Relaxed point defects in GaAl2O5 (Pnnm)

Each is one defect in a periodic cell, named by the atoms that it adds and removes. Nearby atoms may have rearranged, and its site needn't be the most stable one. Unless it was free, the lattice is the bulk crystal's, which may come from another functional.

N in place of one O atom (Al16Ga8NO39, charge +2, atomic moments summing to 0.8 μB), loosely relaxed in r2SCAN:
64
Lattice="7.8383 0 5.8747 -7.8383 0 5.8747 0 -8.3445 5.8747" pbc="T T T"
O 1.076 -1.23 3.35
O -1.848 -0.909 4.368
O 2.721 -3.063 4.547
N 0.649 -1.126 4.608
O 0.283 -2.315 5.214
Al 1.607 -3.56 5.822
Ga -1.677 -2.047 5.787
O -0.698 -7.287 5.867
Al -1.316 -5.612 5.869
O 2.934 -5.04 5.914
O -2.99 -3.241 5.866
Ga 1.533 -6.268 5.959
O 0.29 -4.794 5.951
Al -0.093 -8.319 7.231
O -2.36 -5.346 7.255
Al -3.831 -4.176 7.279
O 2.42 -3.046 7.303
O -5.309 -2.913 7.304
O 6.55 -1.408 7.439
O -1.279 -1.273 7.373
O 1.49 -7.289 7.496
Al 3.893 -4.28 7.45
O 3.857 -0.771 8.308
O -3.981 -7.689 8.618
O -0.922 -7.492 8.655
Ga -2.466 -6.472 8.657
Ga 2.257 -1.902 8.698
Al 5.403 -1.629 8.747
O -3.833 -0.663 8.676
O -4.536 -5.256 8.771
O 4.714 -3.225 8.782
O -3.142 -3.134 8.785
Al -2.223 -1.623 8.814
O 0.855 -0.772 8.781
Al 2.268 -6.707 8.947
O 3.117 -5.187 8.948
Ga -5.087 -2.119 8.904
Ga 5.326 -6.496 9.023
O 3.802 -7.708 9.333
O -6.383 -7.099 10.233
Al -0.469 -7.882 10.325
O 1.117 -6.859 10.257
O -2.463 -5.657 10.297
Al -3.792 -4.331 10.288
Al 3.956 -4.112 10.299
O 2.592 -2.737 10.292
O -1.413 -1.341 10.315
Al 0.005 -0.016 10.318
O 5.447 -5.331 10.387
O 0.099 -3.471 11.548
O 3.053 -4.978 11.736
Al 1.661 -2.476 11.738
Ga 1.526 -5.924 11.788
O -2.757 -3.722 11.818
Ga -1.489 -2.401 11.785
O 0.775 -0.972 11.766
O -0.884 -7.275 11.941
Al -1.725 -5.64 11.892
O -0.055 -4.825 12.08
O 1.335 -7.01 13.252
O -2.745 -5.722 13.286
Al -0.157 -8.111 13.439
Al 2.331 -6.729 14.664
O -1.027 -7.526 14.859

N in place of one O atom (Al16Ga8NO39, atomic moments summing to 0.7 μB), loosely relaxed in r2SCAN:
64
Lattice="7.8383 0 5.8747 -7.8383 0 5.8747 0 -8.3445 5.8747" pbc="T T T"
Al 0.03 -0.049 1.463
O 0.788 -0.901 2.968
O -1.625 -1.09 4.334
O 2.487 -3.033 4.44
O -0.601 -7.308 5.876
Ga 1.508 -6.263 5.876
Al -1.341 -5.679 5.874
O 2.889 -4.983 5.873
O 0.254 -4.824 5.874
Al 1.566 -3.548 5.873
O -2.98 -3.31 5.874
O 0.231 -2.307 5.867
Ga -1.721 -2.057 5.871
N 0.585 -0.945 5.872
O -2.413 -5.423 7.253
Al -3.868 -4.157 7.333
O 2.484 -3.035 7.308
O -5.257 -2.8 7.339
O 1.578 -7.217 7.414
Al 3.943 -4.237 7.392
O 6.405 -1.293 7.351
O -1.615 -1.097 7.411
O -3.936 -7.66 8.528
O 3.87 -0.776 8.583
O -0.835 -7.431 8.716
Ga -2.359 -6.493 8.714
O -4.66 -5.18 8.742
Ga 2.254 -1.918 8.709
O -3.072 -3.247 8.831
O 4.766 -3.248 8.789
Al 5.454 -1.657 8.754
O 0.785 -0.902 8.783
Al 2.367 -6.713 8.869
Ga 5.477 -6.495 8.911
O 3.176 -5.178 8.883
Ga -5.584 -1.919 8.913
Al -2.384 -1.656 8.863
O -3.97 -0.771 8.98
O 3.902 -7.662 9.139
Al -0.079 -8.248 10.197
O -6.269 -7.212 10.21
O 1.363 -7.009 10.246
Al -3.892 -4.235 10.231
O -2.622 -5.632 10.298
Al 3.971 -4.157 10.29
O 2.589 -2.793 10.283
O -1.444 -1.285 10.272
Al 0.027 -0.047 10.286
O 5.426 -5.423 10.371
Ga 1.536 -6.002 11.75
O 2.986 -4.915 11.749
O -2.918 -3.541 11.75
O 0.068 -3.436 11.735
Al 1.682 -2.531 11.747
Ga -1.549 -2.343 11.748
O 0.768 -1.039 11.747
O -0.785 -7.305 11.75
Al -1.686 -5.809 11.751
O -0.081 -4.896 11.765
O 1.373 -7.019 13.249
O -2.632 -5.641 13.199
Al -0.077 -8.25 13.299
Al 2.366 -6.713 14.633
O -0.834 -7.431 14.779

Ni in place of one Al atom (Al15Ga8NiO40, charge -1, atomic moments summing to 1.9 μB), loosely relaxed in r2SCAN:
64
Lattice="7.8383 0 5.8747 -7.8383 0 5.8747 0 -8.3445 5.8747" pbc="T T T"
O 0.97 -0.679 2.903
Al -2.235 -1.69 3.026
O 2.464 -2.829 4.447
O -1.197 -1.507 4.41
Al 0.005 0 4.441
O -0.16 -5.006 5.278
Al -1.608 -5.889 5.816
Ga 1.413 -5.862 5.783
O 2.954 -4.905 5.888
O -2.954 -3.422 5.859
O 0.884 -0.85 5.89
Ga -1.402 -2.479 5.957
Al 1.619 -2.449 5.951
O 0.162 -3.342 6.485
Ni -0.012 -8.322 7.323
O -2.478 -5.505 7.294
Al -3.889 -4.161 7.338
Al 3.945 -4.137 7.343
O -5.222 -2.761 7.299
O 2.756 -2.652 7.269
O -1.466 -1.255 7.348
O 1.219 -6.797 7.351
O 6.428 -1.396 7.404
O 3.82 -7.651 8.508
O -3.978 -7.676 8.564
Al 2.248 -6.637 8.739
Ga -2.409 -6.519 8.792
Ga 5.429 -6.542 8.792
O -4.716 -5.138 8.782
O 3.104 -5.108 8.763
O -3.131 -3.206 8.83
Ga -5.469 -1.822 8.819
Ga 2.424 -1.803 8.826
Al -2.308 -1.662 8.805
O 0.948 -0.78 8.761
O -1.035 -7.643 8.937
O 4.771 -3.239 8.865
O -3.887 -0.679 9.034
O 4.015 -0.686 9.124
O 1.401 -6.983 10.22
O -1.305 -1.432 10.2
O -6.376 -7.083 10.269
O -2.644 -5.583 10.324
Al -3.952 -4.176 10.281
Al 3.923 -4.201 10.277
O 2.53 -2.874 10.286
Al 0.044 -0.053 10.276
O 5.104 -5.704 10.36
O -0.065 -4.887 11.532
O 6.953 -7.52 11.728
O -0.812 -7.362 11.741
Ga 1.533 -6.007 11.736
Al -1.647 -5.83 11.722
O -2.942 -3.434 11.71
Al 1.654 -2.544 11.746
Ga -1.518 -2.338 11.75
O 0.847 -1.013 11.671
O 2.948 -4.905 11.779
O 0.071 -3.481 11.93
Al -0.021 -8.319 13.208
O -2.509 -5.491 13.191
O 1.294 -6.908 13.283
O -0.936 -7.569 14.726
Al 2.295 -6.682 14.682

Ni in place of one Al atom (Al15Ga8NiO40, charge +1), loosely relaxed in r2SCAN:
64
Lattice="7.8383 0 5.8747 -7.8383 0 5.8747 0 -8.3445 5.8747" pbc="T T T"
O 0.888 -0.818 2.919
Al -2.297 -1.678 2.953
O 2.502 -2.855 4.43
O -1.375 -1.321 4.37
Al 0.01 -0.012 4.442
Ga 1.539 -6.015 5.846
O -0.061 -4.903 5.755
O -0.813 -7.406 5.877
Al -1.642 -5.829 5.866
O 2.987 -4.968 5.879
O -2.968 -3.421 5.855
Al 1.615 -2.519 5.882
Ga -1.554 -2.32 5.882
O 0.778 -0.987 5.883
O 0.038 -3.464 5.986
Ni -0.006 -8.343 7.35
O -2.527 -5.5 7.31
Al -3.909 -4.169 7.345
Al 3.923 -4.167 7.344
O -5.24 -2.792 7.294
O 2.57 -2.824 7.294
Al -0.009 0.001 7.344
O 1.321 -7.009 7.381
O -1.431 -1.295 7.374
O 6.473 -1.305 7.377
O 3.86 -7.645 8.582
O -3.959 -7.626 8.808
O -0.878 -7.529 8.811
Al 2.303 -6.681 8.812
Ga -2.383 -6.497 8.801
Ga 5.457 -6.518 8.787
O -4.715 -5.144 8.802
O 3.096 -5.133 8.788
O -3.128 -3.205 8.827
O 4.735 -3.22 8.814
Ga -5.442 -1.847 8.809
Ga 2.364 -1.845 8.799
Al -2.306 -1.668 8.824
O 0.908 -0.805 8.808
O 3.973 -0.735 8.775
O -3.884 -0.699 9.002
O -6.461 -7.033 10.241
O -1.342 -1.358 10.236
O 1.432 -7.073 10.255
O 5.227 -5.592 10.324
O -2.549 -5.532 10.315
Al -3.926 -4.184 10.269
Al 3.908 -4.184 10.275
O 2.543 -2.818 10.316
Al 0.001 -0.011 10.259
O -0.774 -7.36 11.729
Ga 1.555 -6.028 11.746
Al -1.619 -5.832 11.746
O -0.041 -4.891 11.673
O -2.992 -3.384 11.738
Ga -1.544 -2.337 11.735
O 2.973 -4.934 11.757
O 0.058 -3.443 11.842
Al 1.638 -2.52 11.762
O 0.807 -0.945 11.766
O -2.535 -5.495 13.178
O 1.37 -7.017 13.255
O -0.92 -7.549 14.698
Al 2.297 -6.679 14.681

Ni in place of one Al atom (Al15Ga8NiO40, atomic moments summing to 1 μB), loosely relaxed in r2SCAN:
64
Lattice="7.8383 0 5.8747 -7.8383 0 5.8747 0 -8.3445 5.8747" pbc="T T T"
Ni -0.023 -0.014 1.473
Al -2.325 -1.686 2.965
O 0.916 -0.87 3.022
O -1.38 -1.329 4.372
Al 0.037 -0.028 4.424
O 2.545 -2.869 4.454
O -0.057 -4.88 5.72
Al -1.639 -5.814 5.828
Ga 1.532 -6.031 5.858
O 2.987 -4.972 5.875
O -2.983 -3.405 5.856
Al 1.628 -2.508 5.881
Ga -1.554 -2.321 5.877
O 0.787 -0.98 5.905
O 0.049 -3.442 5.991
O -2.513 -5.497 7.295
Al -3.907 -4.166 7.343
Al 3.918 -4.181 7.338
O -5.221 -2.771 7.299
O 2.59 -2.801 7.293
O 1.377 -6.99 7.378
O -1.436 -1.296 7.368
O 6.345 -1.3 7.37
O 3.881 -7.642 8.638
O -3.955 -7.637 8.653
O -0.858 -7.531 8.814
Al 2.309 -6.678 8.8
Ga -2.355 -6.527 8.771
Ga 5.469 -6.513 8.802
O -4.72 -5.132 8.787
O 3.092 -5.124 8.791
O -3.105 -3.222 8.822
O 4.701 -3.221 8.831
Ga -5.436 -1.847 8.84
Ga 2.349 -1.847 8.811
Al -2.297 -1.679 8.823
O 0.898 -0.803 8.798
O -3.857 -0.706 9.02
O 3.947 -0.727 8.967
O -6.402 -7.054 10.235
O -1.327 -1.383 10.226
O 1.442 -7.055 10.253
O -2.576 -5.579 10.298
O 5.22 -5.539 10.303
Al -3.921 -4.2 10.27
Al 3.888 -4.183 10.275
O 2.49 -2.843 10.323
O 7.018 -7.335 11.622
O -0.053 -4.881 11.618
O -0.773 -7.36 11.718
Ga 1.542 -6.023 11.74
Al -1.63 -5.837 11.732
O -2.964 -3.434 11.729
O 2.976 -4.944 11.764
Al 1.62 -2.499 11.787
Ga -1.553 -2.326 11.753
O 0.768 -0.959 11.768
O 0.049 -3.45 11.937
Al -0.009 -8.336 13.21
O -2.531 -5.508 13.178
O 1.356 -6.992 13.257
O -0.912 -7.547 14.673
Al 2.314 -6.676 14.666
Al -0.009 -8.329 16.141

Ni in place of one Al atom (Al15Ga8NiO40, charge +3, atomic moments summing to 1.8 μB), loosely relaxed in r2SCAN:
64
Lattice="7.8383 0 5.8747 -7.8383 0 5.8747 0 -8.3445 5.8747" pbc="T T T"
Al -0.008 -0.008 1.45
Al -2.307 -1.642 2.945
O 0.879 -0.835 2.917
O -1.32 -1.363 4.358
Al 0.032 -0.03 4.37
O 2.839 -2.596 4.488
O -0.731 -7.305 5.872
Ga 1.447 -6.051 5.872
Al -1.724 -5.865 5.875
O -0.126 -4.886 5.866
O 2.643 -4.588 5.874
O 0.049 -3.484 5.87
O -3.008 -3.396 5.872
Ni 1.729 -2.801 5.875
Ga -1.613 -2.286 5.874
O 0.903 -1.139 5.872
O -2.605 -5.51 7.323
Al -3.961 -4.166 7.345
O -5.273 -2.809 7.308
O 2.845 -2.592 7.258
O 1.452 -7.057 7.373
Al 3.982 -4.163 7.379
O -1.319 -1.366 7.39
O 6.37 -1.261 7.36
Al 0.03 -0.029 7.378
O -3.86 -0.646 8.517
O -3.948 -7.645 8.573
O -0.886 -7.529 8.817
Al 2.323 -6.65 8.817
Ga -2.364 -6.522 8.805
Ga 5.482 -6.516 8.818
O -4.775 -5.069 8.84
O 3.071 -5.072 8.776
O -3.105 -3.209 8.811
O 4.728 -3.203 8.816
Ga -5.44 -1.753 8.764
Al -2.303 -1.646 8.804
O 0.883 -0.834 8.828
Ga 2.398 -1.757 8.861
O 3.895 -7.636 9.027
O 3.975 -0.643 9.117
O -6.379 -7.061 10.25
O 1.403 -7.063 10.242
Al -3.865 -4.167 10.242
O 5.226 -5.514 10.305
Al 3.872 -4.168 10.278
O 2.537 -2.83 10.308
O -1.457 -1.273 10.26
Al -0.006 -0.012 10.295
O -2.68 -5.636 10.365
O -0.73 -7.467 11.746
Ga 1.528 -6.043 11.746
Al -1.639 -5.935 11.743
O -0.092 -4.946 11.664
O -2.938 -3.487 11.744
O 2.942 -4.933 11.752
O 0.02 -3.5 11.825
Al 1.599 -2.544 11.752
Ga -1.533 -2.312 11.75
O 0.719 -1.026 11.753
O -2.644 -5.61 13.139
O 1.392 -7.053 13.254
O -0.886 -7.533 14.682
Al 2.322 -6.651 14.675

Ni in place of one Al atom (Al15Ga8NiO40, charge -3), loosely relaxed in r2SCAN:
64
Lattice="7.8383 0 5.8747 -7.8383 0 5.8747 0 -8.3445 5.8747" pbc="T T T"
O 1.006 -0.63 2.855
Al -2.157 -1.647 3.081
O -3.795 -0.696 3.34
O 2.784 -2.516 4.234
O -1.051 -1.683 4.438
Al 0.11 -0.131 4.414
O -0.694 -4.828 5.223
O 2.731 -4.471 5.767
O -2.919 -3.523 5.827
Ni 1.966 -2.643 5.817
Ga 0.982 -5.378 5.864
Ga -1.111 -2.917 5.887
O 1.09 -0.922 5.856
O -6.956 -0.871 5.955
O 0.616 -3.463 6.698
O -2.644 -5.686 7.234
Al -0.069 -8.29 7.319
Al -3.864 -4.112 7.337
O 2.98 -2.489 7.294
O -1.186 -1.55 7.291
Al 0.03 -0.064 7.325
O 0.783 -6.509 7.365
Al 4.024 -4.137 7.403
O -4.99 -2.494 7.356
O 6.447 -1.398 7.392
O 3.234 -7.561 8.04
Al 2.039 -6.423 8.599
O 2.906 -4.883 8.711
Ga -5.003 -1.11 8.685
O -4.038 -7.649 8.788
Ga -2.434 -6.557 8.806
O -4.74 -5.097 8.814
O -2.857 -3.401 8.775
Al -2.016 -1.838 8.806
O 1.128 -0.543 8.849
O -1.142 -7.826 8.911
O 4.798 -3.218 8.888
Ga 2.425 -1.778 8.867
O -3.247 -0.712 9.316
O 1.321 -6.871 10.168
O 4.744 -5.963 10.238
Al -3.861 -4.103 10.185
O -0.905 -1.708 10.174
Al 3.855 -4.205 10.27
O -6.574 -6.757 10.375
O -2.639 -5.654 10.375
O 2.499 -2.78 10.358
Al 5.935 -6.037 11.528
O -0.094 -4.858 11.639
O 6.806 -7.577 11.666
O -0.765 -7.457 11.732
Ga 1.513 -5.978 11.73
O -2.846 -3.522 11.733
Al -1.67 -5.921 11.825
O 2.829 -4.753 11.827
Ga -1.431 -2.391 11.763
Al 1.724 -2.434 11.895
O 0.136 -3.502 12.2
O -2.659 -5.676 13.241
O 1.317 -6.888 13.274
O -1.005 -7.688 14.646
Ga -2.849 -7.147 14.616
Al 2.197 -6.645 14.778
Al 0.026 -8.302 16.176

Ni in place of one Al atom (Al15Ga8NiO40, charge -2, atomic moments summing to 1 μB), loosely relaxed in r2SCAN:
64
Lattice="7.8383 0 5.8747 -7.8383 0 5.8747 0 -8.3445 5.8747" pbc="T T T"
O 1.061 -0.541 2.907
Al -2.264 -1.7 3.006
Ga 2.038 -2.078 3.122
O 0.781 -3.004 4.288
O 3.176 -2.48 4.52
O -1.379 -1.394 4.463
Al -0.012 -0.024 4.461
Ni 1.773 -2.612 5.733
O 2.846 -4.763 5.843
Ga -1.167 -2.734 5.786
Al -1.686 -5.8 5.922
Ga 1.225 -5.638 5.882
O -2.9 -3.481 5.88
O 0.882 -0.921 5.893
O -0.369 -4.598 6.093
Al -0.018 -8.277 7.331
O 1.242 -6.814 7.323
O -2.744 -5.707 7.305
O -1.15 -1.635 7.347
Al 0.017 -0.095 7.34
Al -3.916 -4.188 7.359
Al 3.89 -4.202 7.396
O -5.372 -2.878 7.384
O 2.653 -2.775 7.362
O 6.533 -1.417 7.436
O -3.864 -0.774 8.409
O -2.974 -3.336 8.741
Al -2.286 -1.72 8.698
O 3.984 -0.688 8.7
O -1.012 -7.638 8.844
Al 2.205 -6.772 8.785
Ga 5.346 -6.638 8.837
O 3.065 -5.181 8.848
O 4.766 -3.264 8.847
Ga 2.384 -1.798 8.832
O 3.792 -7.741 8.911
Al -5.618 -6.624 8.925
Ga -2.45 -6.568 8.858
O -4.748 -5.101 8.898
O 0.976 -0.692 8.905
O -4.04 -7.647 9.186
O -1.437 -1.365 10.223
O 1.252 -6.888 10.255
O -6.687 -6.782 10.287
O 5.244 -5.602 10.317
O -2.529 -5.548 10.347
Al 3.933 -4.195 10.301
Al -3.821 -4.134 10.284
O 2.615 -2.75 10.37
O 0.072 -3.454 11.584
O 0.781 -0.932 11.745
O -0.813 -7.389 11.812
O 6.915 -7.404 11.769
Ga 1.523 -5.999 11.796
Al -1.649 -5.828 11.821
O 2.948 -4.913 11.757
O -2.816 -3.585 11.846
Al 1.64 -2.469 11.786
Ga -1.54 -2.329 11.755
O -0.07 -4.857 12.012
O -2.696 -5.669 13.195
O 1.397 -6.993 13.308
O -1.026 -7.69 14.636
Al -0.072 -8.3 16.185

Ni in place of one Al atom (Al15Ga8NiO40, charge +2, atomic moments summing to 2.8 μB), loosely relaxed in r2SCAN:
64
Lattice="7.8383 0 5.8747 -7.8383 0 5.8747 0 -8.3445 5.8747" pbc="T T T"
Al -0.011 -0.015 1.45
O 0.893 -0.807 2.911
Al -2.277 -1.667 2.968
O 2.73 -2.706 4.372
O -1.282 -1.368 4.386
O -0.752 -7.351 5.875
Ga 1.456 -6.034 5.875
Al -1.7 -5.882 5.874
O -0.125 -4.926 5.866
O 2.683 -4.616 5.879
O 0.039 -3.51 5.868
O -3.017 -3.4 5.875
Ni 1.779 -2.829 5.879
Ga -1.592 -2.349 5.876
O 0.94 -1.122 5.875
O -2.588 -5.525 7.312
Al -3.951 -4.185 7.337
O -5.296 -2.844 7.298
O 1.45 -7.046 7.369
Al 3.979 -4.161 7.409
O 2.742 -2.695 7.375
O -1.281 -1.372 7.368
O 6.389 -1.299 7.37
O -3.84 -0.685 8.51
O -3.947 -7.657 8.608
Ga -5.445 -1.75 8.72
O -0.907 -7.533 8.804
Al 2.325 -6.674 8.82
Ga -2.384 -6.523 8.805
Ga 5.456 -6.526 8.821
O -4.747 -5.111 8.823
O 3.093 -5.109 8.801
O -3.07 -3.228 8.785
O 4.767 -3.226 8.842
Al -2.278 -1.669 8.784
O 0.894 -0.807 8.839
Ga 2.395 -1.749 8.906
O 3.892 -7.656 9.015
O 4 -0.683 9.117
Al 0.008 -8.329 10.212
Al -3.861 -4.162 10.214
O 1.401 -7.067 10.253
O -6.386 -7.048 10.257
O 5.244 -5.53 10.314
Al 3.887 -4.187 10.289
O 2.536 -2.85 10.325
O -1.447 -1.301 10.254
Al -0.01 -0.017 10.302
O -2.653 -5.615 10.363
O -0.74 -7.456 11.75
Ga 1.532 -6.036 11.749
O -0.091 -4.95 11.739
O -2.982 -3.466 11.748
Al -1.643 -5.924 11.75
O 2.961 -4.962 11.752
O 0.008 -3.487 11.763
Al 1.59 -2.55 11.75
Ga -1.571 -2.327 11.75
O 0.744 -1.015 11.751
O -2.647 -5.61 13.14
O 1.4 -7.067 13.246
Al 0.008 -8.332 13.287
O -0.905 -7.535 14.698
Al 2.325 -6.675 14.679

Fe in place of one Al atom (Al15FeGa8O40, charge -1, atomic moments summing to 3.8 μB), loosely relaxed in r2SCAN:
64
Lattice="7.8383 0 5.8747 -7.8383 0 5.8747 0 -8.3445 5.8747" pbc="T T T"
O 0.983 -0.678 2.846
Al -2.19 -1.745 3.072
O -3.795 -0.706 3.387
O 2.631 -2.724 4.404
O -1.078 -1.644 4.425
Al 0.026 -0.05 4.388
O -0.417 -4.757 5.485
Al -1.718 -5.897 5.8
Ga 1.195 -5.678 5.819
O 0.971 -0.83 5.844
O 2.801 -4.737 5.893
O -2.911 -3.487 5.87
Ga -1.176 -2.8 5.943
Fe 1.755 -2.47 6.004
O 0.52 -3.093 6.985
Al -0.061 -8.318 7.301
O 1.138 -6.786 7.322
O -2.594 -5.601 7.296
Al -3.9 -4.176 7.331
O -5.222 -2.76 7.28
O 3.047 -2.499 7.313
O -1.377 -1.381 7.264
Al -0.037 -0.018 7.311
Al 3.987 -4.145 7.358
O 6.423 -1.392 7.406
O 3.796 -7.642 8.408
O -4.023 -7.715 8.656
Al 2.211 -6.613 8.681
O 3.06 -5.077 8.725
Al -2.253 -1.691 8.726
Ga -2.452 -6.598 8.792
Ga 5.387 -6.58 8.766
O -4.774 -5.126 8.796
O -3.078 -3.246 8.797
Ga -5.429 -1.756 8.769
O 0.998 -0.689 8.812
O -1.037 -7.707 8.863
O 4.84 -3.305 8.899
Ga 2.432 -1.771 8.859
O -3.842 -0.669 8.92
O 1.388 -6.976 10.179
Al -3.944 -4.184 10.248
O -1.316 -1.432 10.184
O -6.536 -6.914 10.292
O 5.014 -5.768 10.329
O -2.691 -5.65 10.321
Al 3.917 -4.212 10.283
O 2.522 -2.86 10.301
O -0.082 -4.886 11.52
O 6.902 -7.48 11.721
O -0.802 -7.397 11.693
Ga 1.519 -6.018 11.714
Al -1.653 -5.852 11.7
O -2.893 -3.524 11.688
Ga -1.543 -2.338 11.738
O 2.92 -4.899 11.766
Al 1.627 -2.516 11.75
O 0.788 -0.97 11.752
O 0.055 -3.478 11.913
O -2.54 -5.535 13.161
O 1.28 -6.921 13.265
O -0.993 -7.631 14.663
Al 2.226 -6.68 14.715
Al -0.016 -8.334 16.164

Fe in place of one Al atom (Al15FeGa8O40, charge +1, atomic moments summing to 1.9 μB), loosely relaxed in r2SCAN:
64
Lattice="7.8383 0 5.8747 -7.8383 0 5.8747 0 -8.3445 5.8747" pbc="T T T"
Fe 0 0.001 1.477
O 0.907 -0.793 2.934
Al -2.298 -1.675 2.955
O 2.524 -2.845 4.437
O -1.367 -1.325 4.368
Al 0.001 0 4.449
Ga 1.558 -6.01 5.849
O -0.792 -7.391 5.876
Al -1.626 -5.825 5.875
O 3.007 -4.974 5.874
O -0.043 -4.908 5.878
O 0.045 -3.453 5.877
O -2.997 -3.385 5.868
Al 1.62 -2.509 5.878
Ga -1.557 -2.325 5.877
O 0.799 -0.972 5.871
O -2.534 -5.5 7.305
Al -3.917 -4.172 7.343
Al 3.92 -4.172 7.347
O -5.3 -2.843 7.304
O 2.547 -2.844 7.301
Al 0.001 0 7.341
O 1.358 -7.026 7.378
O -1.375 -1.329 7.377
O 6.482 -1.319 7.378
O -3.959 -7.624 8.813
O -0.907 -7.553 8.808
O 3.864 -7.613 8.782
Al 2.3 -6.671 8.83
Ga -2.387 -6.487 8.805
Ga 5.473 -6.495 8.8
O -4.702 -5.152 8.812
O 3.112 -5.137 8.806
O -3.133 -3.195 8.813
O 4.729 -3.21 8.806
Ga -5.452 -1.86 8.805
Ga 2.368 -1.85 8.801
Al -2.297 -1.665 8.806
O 0.921 -0.798 8.81
O -3.879 -0.723 8.809
O 3.976 -0.733 8.779
O -6.462 -7.022 10.243
O 1.368 -7.018 10.243
O -1.374 -1.324 10.243
Al 0.001 -0.001 10.25
O -2.524 -5.502 10.312
O 5.291 -5.526 10.317
Al -3.919 -4.174 10.271
Al 3.919 -4.174 10.276
O 2.545 -2.824 10.316
O -0.797 -7.373 11.747
O 2.999 -4.96 11.744
O -0.044 -4.892 11.748
O -3.006 -3.371 11.749
Al 1.629 -2.52 11.75
Ga -1.555 -2.337 11.725
Ga 1.556 -6.019 11.752
Al -1.619 -5.838 11.752
O 0.045 -3.437 11.76
O 0.792 -0.956 11.751
O -2.542 -5.498 13.177
O 1.377 -7.017 13.252
O -0.918 -7.547 14.685
Al 2.298 -6.681 14.68

Fe in place of one Al atom (Al15FeGa8O40, charge +3, atomic moments summing to 2 μB), relaxed in r2SCAN:
64
Lattice="7.8383 0 5.8747 -7.8383 0 5.8747 0 -8.3445 5.8747" pbc="T T T"
Fe 0.001 -0.001 1.475
Al -2.292 -1.684 2.949
O 0.931 -0.768 2.874
O 2.46 -2.896 4.431
O -1.342 -1.329 4.353
Al -0.001 0.001 4.47
O -0.039 -4.873 5.675
Ga 1.557 -5.985 5.835
O -0.813 -7.417 5.931
Al -1.618 -5.804 5.87
O 3.031 -4.992 5.878
O -3.001 -3.375 5.862
Al 1.604 -2.513 5.888
Ga -1.552 -2.314 5.882
O 0.8 -0.968 5.872
O -7.024 -0.928 5.93
O 0.029 -3.48 6.077
O -2.494 -5.458 7.309
Al -3.918 -4.173 7.345
O -5.342 -2.891 7.307
O 2.559 -2.85 7.298
Al 0.004 0.001 7.344
O 1.31 -6.968 7.381
Al 3.921 -4.174 7.351
O 6.532 -1.379 7.38
O -1.369 -1.318 7.384
O -0.932 -7.578 8.747
O 3.845 -7.611 8.709
O 3.994 -0.727 8.653
Al 2.291 -6.659 8.828
Ga -2.436 -6.457 8.806
Ga 5.453 -6.5 8.793
O -4.652 -5.194 8.82
O 3.107 -5.124 8.804
O -3.186 -3.153 8.82
O 4.734 -3.221 8.803
Ga -5.404 -1.89 8.804
Ga 2.389 -1.845 8.796
Al -2.293 -1.647 8.818
O 0.934 -0.796 8.821
O -3.953 -7.648 8.937
O -3.883 -0.707 8.878
O -6.505 -7.017 10.249
O 1.333 -7.012 10.228
Al -0.001 -0.001 10.234
O -2.465 -5.453 10.308
O 5.264 -5.547 10.325
Al -3.92 -4.174 10.27
Al 3.92 -4.172 10.271
O 2.58 -2.794 10.328
O -1.343 -1.322 10.252
O 0.041 -3.467 11.565
O 3.008 -4.972 11.736
Al 1.619 -2.542 11.745
Ga -1.555 -2.363 11.709
O -0.799 -7.378 11.75
Ga 1.556 -6.029 11.756
Al -1.602 -5.833 11.761
O -3.033 -3.353 11.751
O -0.027 -4.871 11.931
O -2.554 -5.494 13.172
O 1.387 -7.037 13.253
O -0.93 -7.55 14.692
Al 2.296 -6.701 14.694

Fe in place of one Al atom (Al15FeGa8O40, charge -2, atomic moments summing to 2.9 μB), loosely relaxed in r2SCAN:
64
Lattice="7.8383 0 5.8747 -7.8383 0 5.8747 0 -8.3445 5.8747" pbc="T T T"
O 0.997 -0.637 2.844
Al -2.157 -1.666 3.074
O -3.783 -0.69 3.367
O 2.723 -2.512 4.279
O -1.048 -1.666 4.434
Al 0.076 -0.084 4.365
O -0.661 -4.821 5.288
Ga 1.023 -5.48 5.801
O 2.727 -4.532 5.788
O -2.939 -3.519 5.824
O 1.135 -0.929 5.826
Ga -1.166 -2.908 5.859
Fe 1.961 -2.527 5.851
O -6.969 -0.898 5.953
O 0.643 -3.357 6.595
O -2.663 -5.679 7.228
Al -0.081 -8.295 7.304
O 0.788 -6.511 7.348
O 2.997 -2.448 7.297
O -1.179 -1.584 7.299
Al 4.041 -4.184 7.413
Al -3.887 -4.117 7.35
O -5.011 -2.505 7.366
O 6.437 -1.402 7.391
Al -0.024 -0.046 7.365
O 3.234 -7.547 8.038
Al 2.03 -6.417 8.586
Ga -5.016 -1.079 8.632
O -4.038 -7.666 8.749
O 2.892 -4.876 8.711
Ga 4.967 -7.148 8.761
Ga -2.447 -6.556 8.794
O -4.767 -5.109 8.817
O -2.897 -3.418 8.805
Al -2.043 -1.864 8.812
O 1.094 -0.597 8.833
O -1.138 -7.802 8.896
O 4.8 -3.233 8.888
Ga 2.459 -1.752 8.91
O -3.284 -0.739 9.296
O 1.302 -6.87 10.155
O 4.754 -5.954 10.248
Al -3.867 -4.173 10.212
O -0.942 -1.716 10.179
O -6.582 -6.819 10.338
Al 3.846 -4.218 10.273
Al 0.001 0 10.305
O -2.655 -5.685 10.386
O 2.503 -2.794 10.368
Al 5.944 -6.036 11.539
O -0.112 -4.885 11.647
O 6.801 -7.581 11.663
O -0.776 -7.496 11.731
Ga 1.496 -5.986 11.728
O -2.87 -3.54 11.745
Al -1.679 -5.951 11.829
O 2.81 -4.76 11.834
Ga -1.444 -2.415 11.771
Al 1.708 -2.468 11.901
O 0.117 -3.524 12.192
O -2.659 -5.701 13.245
O 1.306 -6.93 13.261
O -1.034 -7.704 14.656
Al 2.196 -6.664 14.754
